Relaxed structures: amorphous Al0.9Sc0.1O0.91N0.39 on 4H-SiC

The learned potential PET-MAD made the insulator by melting and quenching. DFT then relaxed each cell, the stacks only partly.

A periodic stack with two interfaces, and hydrogen caps where the channel is cut (Al46C120H24N23O54Sc5Si120), relaxed in r2SCAN:
392
Lattice="9.2284 5.328 0 -9.2284 5.328 0 0 0 45" pbc="T T T"
Si 1.524 2.703 0.04
Si 3.04 5.29 0.024
Si 1.507 8.01 0.041
Si 0.016 0.019 0.076
Si 0.002 5.334 0.096
Si -1.534 8.002 0.122
C -4.616 4.413 0.524
C -0.027 1.798 0.597
C 3.079 1.795 0.576
C -1.547 4.436 0.639
C -7.671 4.456 0.63
C 4.626 4.458 0.577
C 7.685 4.465 0.612
C -3.073 7.096 0.639
C 3.045 7.098 0.589
C 6.131 7.107 0.624
C 1.528 4.431 0.706
C -0.005 7.119 0.682
Si -0.008 1.782 2.514
Si 3.079 1.779 2.485
Si -7.679 4.442 2.513
Si -4.615 4.432 2.461
Si -1.546 4.435 2.516
Si 4.619 4.444 2.486
Si 7.685 4.448 2.517
Si -3.077 7.098 2.518
Si 0 7.107 2.548
Si 3.073 7.106 2.501
Si 6.145 7.106 2.502
Si 1.54 4.432 2.551
C -1.538 0.888 3.142
C 1.538 0.888 3.142
C -6.152 3.552 3.142
C -3.076 3.552 3.142
C 0 3.552 3.142
C 3.076 3.552 3.142
C 6.152 3.552 3.142
C -4.614 6.216 3.142
C -1.538 6.216 3.142
C 1.538 6.216 3.142
C 4.614 6.216 3.142
C 0 8.88 3.142
Si -1.538 0.888 5.036
Si 1.538 0.888 5.036
Si -6.152 3.552 5.036
Si -3.076 3.552 5.036
Si 0 3.552 5.036
Si 3.076 3.552 5.036
Si 6.152 3.552 5.036
Si -4.614 6.216 5.036
Si -1.538 6.216 5.036
Si 1.538 6.216 5.036
Si 4.614 6.216 5.036
Si 0 8.88 5.036
C -3.076 1.776 5.666
C 0 1.776 5.666
C 3.076 1.776 5.666
C -7.69 4.44 5.666
C -4.614 4.44 5.666
C -1.538 4.44 5.666
C 1.538 4.44 5.666
C 4.614 4.44 5.666
C 7.69 4.44 5.666
C -3.076 7.104 5.666
C 0 7.104 5.666
C 3.076 7.104 5.666
Si -3.076 1.776 7.554
Si 0 1.776 7.554
Si 3.076 1.776 7.554
Si -7.69 4.44 7.554
Si -4.614 4.44 7.554
Si -1.538 4.44 7.554
Si 1.538 4.44 7.554
Si 4.614 4.44 7.554
Si 7.69 4.44 7.554
Si -3.076 7.104 7.554
Si 0 7.104 7.554
Si 3.076 7.104 7.554
C 0 0 8.178
C -4.614 2.664 8.178
C -1.538 2.664 8.178
C 1.538 2.664 8.178
C 4.614 2.664 8.178
C -6.152 5.328 8.178
C -3.076 5.328 8.178
C 0 5.328 8.178
C 3.076 5.328 8.178
C 6.152 5.328 8.178
C -1.538 7.992 8.178
C 1.538 7.992 8.178
Si 0 0 10.071
Si -4.614 2.664 10.071
Si -1.538 2.664 10.071
Si 1.538 2.664 10.071
Si 4.614 2.664 10.071
Si -6.152 5.328 10.071
Si -3.076 5.328 10.071
Si 0 5.328 10.071
Si 3.076 5.328 10.071
Si 6.152 5.328 10.071
Si -1.538 7.992 10.071
Si 1.538 7.992 10.071
C -3.076 1.776 10.702
C 0 1.776 10.702
C 3.076 1.776 10.702
C -7.69 4.44 10.702
C -4.614 4.44 10.702
C -1.538 4.44 10.702
C 1.538 4.44 10.702
C 4.614 4.44 10.702
C 7.69 4.44 10.702
C -3.076 7.104 10.702
C 0 7.104 10.702
C 3.076 7.104 10.702
H -3.076 1.776 11.772
H 0 1.776 11.772
H 3.076 1.776 11.772
H -7.69 4.44 11.772
H -4.614 4.44 11.772
H -1.538 4.44 11.772
H 1.538 4.44 11.772
H 4.614 4.44 11.772
H 7.69 4.44 11.772
H -3.076 7.104 11.772
H 0 7.104 11.772
H 3.076 7.104 11.772
H -3.076 1.776 15.632
H 0 1.776 15.632
H 3.076 1.776 15.632
H -7.69 4.44 15.632
H -4.614 4.44 15.632
H -1.538 4.44 15.632
H 1.538 4.44 15.632
H 4.614 4.44 15.632
H 7.69 4.44 15.632
H -3.076 7.104 15.632
H 0 7.104 15.632
H 3.076 7.104 15.632
C -3.076 1.776 16.702
C 0 1.776 16.702
C 3.076 1.776 16.702
C -7.69 4.44 16.702
C -4.614 4.44 16.702
C -1.538 4.44 16.702
C 1.538 4.44 16.702
C 4.614 4.44 16.702
C 7.69 4.44 16.702
C -3.076 7.104 16.702
C 0 7.104 16.702
C 3.076 7.104 16.702
Si 0 0 17.333
Si -4.614 2.664 17.333
Si -1.538 2.664 17.333
Si 1.538 2.664 17.333
Si 4.614 2.664 17.333
Si -6.152 5.328 17.333
Si -3.076 5.328 17.333
Si 0 5.328 17.333
Si 3.076 5.328 17.333
Si 6.152 5.328 17.333
Si -1.538 7.992 17.333
Si 1.538 7.992 17.333
C 0 0 19.227
C -4.614 2.664 19.227
C -1.538 2.664 19.227
C 1.538 2.664 19.227
C 4.614 2.664 19.227
C -6.152 5.328 19.227
C -3.076 5.328 19.227
C 0 5.328 19.227
C 3.076 5.328 19.227
C 6.152 5.328 19.227
C -1.538 7.992 19.227
C 1.538 7.992 19.227
Si -3.076 1.776 19.85
Si 0 1.776 19.85
Si 3.076 1.776 19.85
Si -7.69 4.44 19.85
Si -4.614 4.44 19.85
Si -1.538 4.44 19.85
Si 1.538 4.44 19.85
Si 4.614 4.44 19.85
Si 7.69 4.44 19.85
Si -3.076 7.104 19.85
Si 0 7.104 19.85
Si 3.076 7.104 19.85
C -3.076 1.776 21.738
C 0 1.776 21.738
C 3.076 1.776 21.738
C -7.69 4.44 21.738
C -4.614 4.44 21.738
C -1.538 4.44 21.738
C 1.538 4.44 21.738
C 4.614 4.44 21.738
C 7.69 4.44 21.738
C -3.076 7.104 21.738
C 0 7.104 21.738
C 3.076 7.104 21.738
Si -1.538 0.888 22.369
Si 1.538 0.888 22.369
Si -6.152 3.552 22.369
Si -3.076 3.552 22.369
Si 0 3.552 22.369
Si 3.076 3.552 22.369
Si 6.152 3.552 22.369
Si -4.614 6.216 22.369
Si -1.538 6.216 22.369
Si 1.538 6.216 22.369
Si 4.614 6.216 22.369
Si 0 8.88 22.369
C -1.538 0.888 24.262
C 1.538 0.888 24.262
C -6.152 3.552 24.262
C -3.076 3.552 24.262
C 0 3.552 24.262
C 3.076 3.552 24.262
C 6.152 3.552 24.262
C -4.614 6.216 24.262
C -1.538 6.216 24.262
C 1.538 6.216 24.262
C 4.614 6.216 24.262
C 0 8.88 24.262
Si -0.005 1.776 24.897
Si 3.069 1.776 24.883
Si -7.691 4.441 24.884
Si -4.615 4.432 24.927
Si -1.533 4.44 24.902
Si 1.536 4.438 24.897
Si 4.614 4.438 24.866
Si -3.074 7.1 24.863
Si 0.002 7.106 24.876
Si 3.086 7.107 24.932
Si 6.154 7.1 24.907
Si -1.534 9.765 24.88
C 4.617 4.417 26.72
C -3.071 7.092 26.744
C 0.006 7.118 26.749
C -0.009 1.775 26.805
C 3.059 1.771 26.769
C -7.691 4.447 26.761
C -1.519 4.449 26.817
C 1.533 4.435 26.793
C 6.173 7.08 26.79
C -1.527 9.746 26.762
C -4.61 4.429 26.865
C 3.098 7.104 26.873
Si -4.618 7.97 27.314
Si -1.541 7.972 27.344
Si -1.54 2.664 27.426
Si 1.524 2.662 27.421
Si -6.178 5.331 27.416
Si -3.06 5.345 27.384
Si 3.099 5.292 27.391
Si 6.15 5.28 27.385
Si 0.033 5.376 27.426
Si 1.533 8.013 27.396
Si -0.009 10.648 27.391
Si -4.545 2.629 27.579
O 3.204 5.074 29.004
O 0.173 5.616 29.046
O -4.597 7.861 28.968
O -1.602 7.895 29.033
O 1.343 8.178 29.026
O 1.484 2.622 29.084
O -1.545 2.776 29.119
N 6.115 5.072 29.076
O 9.155 5.303 29.059
O -6.392 5.421 29.055
O -2.955 5.404 29.081
N -4.22 2.611 29.266
Al -2.996 3.778 29.893
Al 4.553 4.23 29.995
Al 0.085 7.175 30.113
Al -1.627 9.629 30.054
Al 1.531 9.697 30.134
Al 5.788 6.5 30.198
Al -6.12 6.996 30.19
Al -3.03 6.963 30.222
Sc 1.669 4.573 30.426
Sc -0.08 1.879 30.461
O -0.156 8.89 30.867
O -3.153 8.655 31.015
N 3.218 3.366 31.06
O 7.514 5.914 31.137
O -7.597 6.198 31.064
N -4.537 6.403 31.225
O 1.393 6.443 31.178
O -0.087 3.738 31.282
O 4.672 5.678 31.26
O -1.421 6.492 31.261
N -6.556 3.851 31.606
N -3.038 3.87 31.777
Al -4.826 4.748 32.002
Al -1.355 4.741 32.023
Al 4.586 2.754 32.137
Al 2.094 7.569 32.377
Al -7.29 5.268 32.644
Al 7.741 5.152 32.881
Al 4.539 5.508 33.024
Al -1.017 7.34 33.008
N -8.95 5.465 33.338
O 0.632 7.736 33.37
O -5.644 5.409 33.498
O 6.233 6.008 33.495
O 3.337 6.767 33.452
O -1.216 5.621 33.583
N 4.494 3.782 33.711
Sc -2.804 2.653 33.75
N -1.662 8.857 33.826
N -0.904 2.854 34.28
Al 0.309 9.23 34.584
Al 0.272 1.418 34.712
Al 6.096 3.665 34.943
Al 3.652 2.698 34.999
Al -0.969 4.59 35
O -4.245 2.935 35.13
Al 3.298 7.619 35.089
N 2.156 1.53 35.175
N 2.076 8.964 35.168
Al -6.159 5.175 35.29
O -3.881 7.419 35.374
O 8.938 5.265 35.799
O 0.215 4.846 36.32
O 3.675 6.399 36.314
O 2.935 3.607 36.414
N -2.273 4.517 36.362
O 5.866 4.558 36.512
Al -3.021 6.383 36.596
O -1.316 7.133 36.563
Al -3.906 3.78 36.701
N -4.934 5.262 36.659
Al 1.868 2.262 36.842
O 0.104 2.2 36.945
Al 2.843 5.15 37.232
Al -0.863 3.676 37.26
Al -0.606 0.566 37.376
Al -0.076 6.325 37.493
Al 5.261 6.268 37.509
O 7.088 6.402 38.027
Al 5.482 3.731 38.12
N -3.716 7.172 38.224
O 2.433 1.503 38.297
N -3.947 2.731 38.256
Al -5.164 6.03 38.292
N 1.478 5.707 38.352
N 4.224 5.056 38.572
O -9.067 5.286 38.85
O -0.951 3.585 38.986
O -0.917 6.322 39.189
O -2.321 9.092 39.26
Al -2.35 2.453 39.449
Al -2.38 7.289 39.5
Al -7.455 5.75 39.579
Al 2.849 5.784 39.644
Al -4.842 3.294 39.759
N -5.684 4.971 39.812
Al 0.176 5.004 39.881
Al 8.006 4.932 40.03
O 3.42 7.302 40.436
O 7.128 6.398 40.705
O 1.279 1.258 40.972
N -3.333 3.383 41.035
N 1.765 5.305 41.028
O -3.149 6.857 41.029
O -0.357 9.167 41.06
O -0.476 4.208 41.388
Sc -4.696 5.318 41.72
Al -2.022 4.178 42.174
Al 6.216 7.036 42.248
Sc 2.687 6.822 42.253
Al 1.072 4.366 42.417
Al 1.531 1.03 42.608
Al -2.896 7.225 42.697
Al -0.074 8.977 42.68
N -2.954 5.429 43.214
N -6.197 5.457 43.154
O -1.826 2.742 43.317
O 1.389 2.727 43.343
O 6.261 5.551 43.28
O 4.549 7.625 43.26
O 1.337 8.057 43.347
O 2.811 5.189 43.415
O -9.072 5.311 43.395
O -4.334 7.967 43.351
O -1.467 8.07 43.417
O 0.093 5.335 43.508
Si -6.129 5.344 44.858
Si -3.061 5.317 44.934
Si 6.152 5.371 44.893
Si 4.593 7.93 44.906
Si -1.599 2.683 44.987
Si 4.639 2.682 44.955

A periodic stack with two interfaces, and hydrogen caps where the channel is cut (Al46C120H24N23O54Sc5Si120), relaxed in r2SCAN:
392
Lattice="9.2284 5.328 0 -9.2284 5.328 0 0 0 44.6582" pbc="T T T"
Si -1.498 2.671 0.033
Si -0.017 5.383 0
Si 4.644 7.938 0.016
Si -4.616 7.972 0.011
Si 1.585 2.72 0.097
Si 6.17 5.308 0.098
Si -1.543 7.977 0.121
C 0.039 1.796 0.631
C -4.658 4.407 0.644
C 4.612 4.42 0.626
C -1.561 4.456 0.599
C 1.55 4.497 0.599
C -6.141 7.073 0.604
C -3.102 7.083 0.64
C 3.042 7.117 0.587
C -1.503 9.778 0.605
C 1.492 9.787 0.578
C -3.03 1.756 0.673
C -0.008 7.113 0.689
Si -3.066 1.774 2.534
Si 0.007 1.772 2.518
Si -4.625 4.432 2.519
Si -1.545 4.444 2.505
Si 4.61 4.435 2.518
Si 1.541 4.46 2.507
Si -6.146 7.092 2.519
Si -3.084 7.096 2.528
Si 0.005 7.103 2.541
Si 3.063 7.105 2.486
Si -1.521 9.775 2.515
Si 1.526 9.772 2.491
C -1.538 0.888 3.142
C 1.538 0.888 3.142
C -6.152 3.552 3.142
C -3.076 3.552 3.142
C 0 3.552 3.142
C 3.076 3.552 3.142
C 6.152 3.552 3.142
C -4.614 6.216 3.142
C -1.538 6.216 3.142
C 1.538 6.216 3.142
C 4.614 6.216 3.142
C 0 8.88 3.142
Si -1.538 0.888 5.036
Si 1.538 0.888 5.036
Si -6.152 3.552 5.036
Si -3.076 3.552 5.036
Si 0 3.552 5.036
Si 3.076 3.552 5.036
Si 6.152 3.552 5.036
Si -4.614 6.216 5.036
Si -1.538 6.216 5.036
Si 1.538 6.216 5.036
Si 4.614 6.216 5.036
Si 0 8.88 5.036
C -3.076 1.776 5.666
C 0 1.776 5.666
C 3.076 1.776 5.666
C -7.69 4.44 5.666
C -4.614 4.44 5.666
C -1.538 4.44 5.666
C 1.538 4.44 5.666
C 4.614 4.44 5.666
C 7.69 4.44 5.666
C -3.076 7.104 5.666
C 0 7.104 5.666
C 3.076 7.104 5.666
Si -3.076 1.776 7.554
Si 0 1.776 7.554
Si 3.076 1.776 7.554
Si -7.69 4.44 7.554
Si -4.614 4.44 7.554
Si -1.538 4.44 7.554
Si 1.538 4.44 7.554
Si 4.614 4.44 7.554
Si 7.69 4.44 7.554
Si -3.076 7.104 7.554
Si 0 7.104 7.554
Si 3.076 7.104 7.554
C 0 0 8.178
C -4.614 2.664 8.178
C -1.538 2.664 8.178
C 1.538 2.664 8.178
C 4.614 2.664 8.178
C -6.152 5.328 8.178
C -3.076 5.328 8.178
C 0 5.328 8.178
C 3.076 5.328 8.178
C 6.152 5.328 8.178
C -1.538 7.992 8.178
C 1.538 7.992 8.178
Si 0 0 10.071
Si -4.614 2.664 10.071
Si -1.538 2.664 10.071
Si 1.538 2.664 10.071
Si 4.614 2.664 10.071
Si -6.152 5.328 10.071
Si -3.076 5.328 10.071
Si 0 5.328 10.071
Si 3.076 5.328 10.071
Si 6.152 5.328 10.071
Si -1.538 7.992 10.071
Si 1.538 7.992 10.071
C -3.076 1.776 10.702
C 0 1.776 10.702
C 3.076 1.776 10.702
C -7.69 4.44 10.702
C -4.614 4.44 10.702
C -1.538 4.44 10.702
C 1.538 4.44 10.702
C 4.614 4.44 10.702
C 7.69 4.44 10.702
C -3.076 7.104 10.702
C 0 7.104 10.702
C 3.076 7.104 10.702
H -3.076 1.776 11.772
H 0 1.776 11.772
H 3.076 1.776 11.772
H -7.69 4.44 11.772
H -4.614 4.44 11.772
H -1.538 4.44 11.772
H 1.538 4.44 11.772
H 4.614 4.44 11.772
H 7.69 4.44 11.772
H -3.076 7.104 11.772
H 0 7.104 11.772
H 3.076 7.104 11.772
H -3.076 1.776 15.632
H 0 1.776 15.632
H 3.076 1.776 15.632
H -7.69 4.44 15.632
H -4.614 4.44 15.632
H -1.538 4.44 15.632
H 1.538 4.44 15.632
H 4.614 4.44 15.632
H 7.69 4.44 15.632
H -3.076 7.104 15.632
H 0 7.104 15.632
H 3.076 7.104 15.632
C -3.076 1.776 16.702
C 0 1.776 16.702
C 3.076 1.776 16.702
C -7.69 4.44 16.702
C -4.614 4.44 16.702
C -1.538 4.44 16.702
C 1.538 4.44 16.702
C 4.614 4.44 16.702
C 7.69 4.44 16.702
C -3.076 7.104 16.702
C 0 7.104 16.702
C 3.076 7.104 16.702
Si 0 0 17.333
Si -4.614 2.664 17.333
Si -1.538 2.664 17.333
Si 1.538 2.664 17.333
Si 4.614 2.664 17.333
Si -6.152 5.328 17.333
Si -3.076 5.328 17.333
Si 0 5.328 17.333
Si 3.076 5.328 17.333
Si 6.152 5.328 17.333
Si -1.538 7.992 17.333
Si 1.538 7.992 17.333
C 0 0 19.227
C -4.614 2.664 19.227
C -1.538 2.664 19.227
C 1.538 2.664 19.227
C 4.614 2.664 19.227
C -6.152 5.328 19.227
C -3.076 5.328 19.227
C 0 5.328 19.227
C 3.076 5.328 19.227
C 6.152 5.328 19.227
C -1.538 7.992 19.227
C 1.538 7.992 19.227
Si -3.076 1.776 19.85
Si 0 1.776 19.85
Si 3.076 1.776 19.85
Si -7.69 4.44 19.85
Si -4.614 4.44 19.85
Si -1.538 4.44 19.85
Si 1.538 4.44 19.85
Si 4.614 4.44 19.85
Si 7.69 4.44 19.85
Si -3.076 7.104 19.85
Si 0 7.104 19.85
Si 3.076 7.104 19.85
C -3.076 1.776 21.738
C 0 1.776 21.738
C 3.076 1.776 21.738
C -7.69 4.44 21.738
C -4.614 4.44 21.738
C -1.538 4.44 21.738
C 1.538 4.44 21.738
C 4.614 4.44 21.738
C 7.69 4.44 21.738
C -3.076 7.104 21.738
C 0 7.104 21.738
C 3.076 7.104 21.738
Si -1.538 0.888 22.369
Si 1.538 0.888 22.369
Si -6.152 3.552 22.369
Si -3.076 3.552 22.369
Si 0 3.552 22.369
Si 3.076 3.552 22.369
Si 6.152 3.552 22.369
Si -4.614 6.216 22.369
Si -1.538 6.216 22.369
Si 1.538 6.216 22.369
Si 4.614 6.216 22.369
Si 0 8.88 22.369
C -1.538 0.888 24.262
C 1.538 0.888 24.262
C -6.152 3.552 24.262
C -3.076 3.552 24.262
C 0 3.552 24.262
C 3.076 3.552 24.262
C 6.152 3.552 24.262
C -4.614 6.216 24.262
C -1.538 6.216 24.262
C 1.538 6.216 24.262
C 4.614 6.216 24.262
C 0 8.88 24.262
Si -3.075 1.778 24.897
Si 0.001 1.782 24.93
Si -4.612 4.433 24.889
Si -1.539 4.436 24.897
Si 1.537 4.437 24.882
Si 4.616 4.438 24.883
Si 7.689 4.44 24.899
Si -6.149 7.099 24.887
Si -3.07 7.1 24.894
Si -0.007 7.109 24.889
Si 3.074 7.1 24.868
Si 1.534 9.768 24.895
C 3.07 7.08 26.727
C -4.606 4.408 26.759
C -1.53 4.429 26.786
C 1.534 4.432 26.773
C 4.614 4.432 26.783
C 7.678 4.456 26.791
C -6.136 7.093 26.763
C -3.061 7.094 26.771
C -0.016 7.115 26.754
C 6.147 7.104 26.791
C 1.525 9.771 26.773
C 0.006 1.796 26.895
Si 3.063 5.319 27.338
Si 1.602 2.678 27.437
Si -6.137 5.297 27.402
Si -3.072 5.304 27.413
Si -0.003 5.344 27.355
Si 6.141 5.335 27.399
Si -4.589 7.97 27.351
Si 1.54 7.977 27.377
Si 4.582 7.96 27.373
Si -0.01 10.643 27.419
Si -1.578 2.688 27.485
Si -1.544 8.012 27.46
O 3.018 5.281 29.021
O 0.033 5.443 29
O 4.443 7.821 29.033
O -4.538 7.927 29.027
O -1.786 2.705 29.14
O 1.865 2.708 29.094
N -6.043 5.254 29.095
N -3.035 5.315 29.124
O 6.048 5.367 29.07
N 1.606 7.931 29.068
O -0.055 10.621 29.104
N -1.545 8.08 29.182
Al -4.531 6.239 29.87
Al -1.448 6.213 30.015
Al 1.453 6.193 30.017
Al 0.123 8.588 30.031
Al 3.083 8.855 30.002
Al 4.539 6.116 30.115
Sc -7.635 6.228 30.206
Al 3.044 3.602 30.271
Al -2.9 3.816 30.308
Al -3.073 8.806 30.319
Sc -1.575 0.96 30.448
O 4.554 4.385 30.851
O 2.971 6.814 31.009
O 0.039 7.005 30.973
O -5.779 6.994 31.113
O -3.041 7.062 31.064
O 5.828 7.176 31.085
O 1.377 9.588 31.05
O 1.62 4.553 31.184
N -4.8 4.172 31.322
N 0.092 1.792 31.381
O 7.221 4.508 31.446
N -1.549 4.737 31.4
Al 0.017 3.684 31.715
Al -4.339 2.674 32.402
Al -5.249 5.732 32.387
Al -2.193 6.26 32.531
Al 2.36 6.361 32.685
Al 1.359 9.554 32.828
Al 0.569 1.385 33.183
Al 7.327 4.348 33.289
O -3.728 5.724 33.334
O 1.597 7.921 33.271
O -1.883 7.859 33.413
O 0.332 3.175 33.477
N -6.753 5.679 33.458
N 3.927 6.893 33.525
N -0.152 10.327 33.586
O -3.082 2.834 33.711
O 1.578 5.627 34.199
Al -2.94 4.456 34.426
N -1.363 5.428 34.602
Al 5.416 6.662 34.583
Al 0.296 4.506 34.677
N 6.217 5.026 34.675
Al -1.67 7.207 35.033
Sc 2.507 7.376 35.026
Al -6.051 5.221 35.171
Al 0.307 9.945 35.364
O -4.427 4.414 35.482
O 1.997 9.315 35.622
O 3.548 3.904 35.719
Al 5.245 4.046 35.894
O -0.553 8.445 35.876
O 0.229 0.822 36.1
O 0.769 3.451 36.111
O 4.415 7.185 36.146
O -2.108 2.857 36.303
O -5.853 6.567 36.337
N -3.007 7.719 36.323
Al 2.437 2.862 36.466
Al -0.499 2.25 36.75
Al -3.684 3.335 36.884
Al -4.215 6.51 37.125
Al -1.636 8.555 37.277
O -3.568 4.949 37.73
Al 3.943 6.394 37.721
N 4.903 4.802 37.959
O 2.593 2.857 38.292
O 7.661 4.693 38.351
N 2.339 6.957 38.392
O 5.413 7.418 38.38
N -0.237 2.084 38.585
O -0.692 7.705 38.56
O -0.474 5.136 38.7
O -4.04 7.238 38.799
Al 6.242 5.685 38.894
Al 0.64 6.457 38.881
Al 4.202 3.399 38.978
Sc -2.424 5.843 39.182
Al 1.408 2.013 39.288
Al -0.794 3.55 39.426
Al -0.506 9.191 39.575
Al 2.333 8.082 39.926
Al -3.737 2.725 40.056
N -2.448 3.99 40.143
O 1.169 9.559 40.121
N -5.355 3.403 40.605
O 0.883 7.04 40.587
O 3.894 3.711 40.652
N 6.083 6.285 40.706
N 1.921 1.512 40.973
O 0.063 3.516 40.985
O -1.457 9.237 40.984
O -1.806 6.517 41.103
Al -7.676 5.15 41.66
Al 3.099 2.766 41.825
Al 7.408 5.367 41.815
Sc -1.591 4.453 41.93
Al -0.151 7.183 42.049
Al 0.378 2.196 42.109
Al -4.83 4.081 42.225
Al 4.808 6.199 42.19
Al -3.011 7.007 42.336
N -0.022 0.345 42.706
O -6.265 5.037 42.942
N -3.391 5.277 42.907
O -4.591 7.812 42.945
O 3.398 5.35 42.958
O -0.12 5.588 43.02
N 4.812 7.846 43.018
O 1.114 8.108 42.998
O -1.211 2.736 43.061
O 1.753 2.834 43.111
O 6.17 5.284 43.102
O -1.636 7.828 43.143
Si -0.002 0.067 44.51
Si -6.191 5.266 44.645
Si -3.163 5.282 44.636
Si 3.117 5.363 44.573
Si 1.467 8.014 44.596
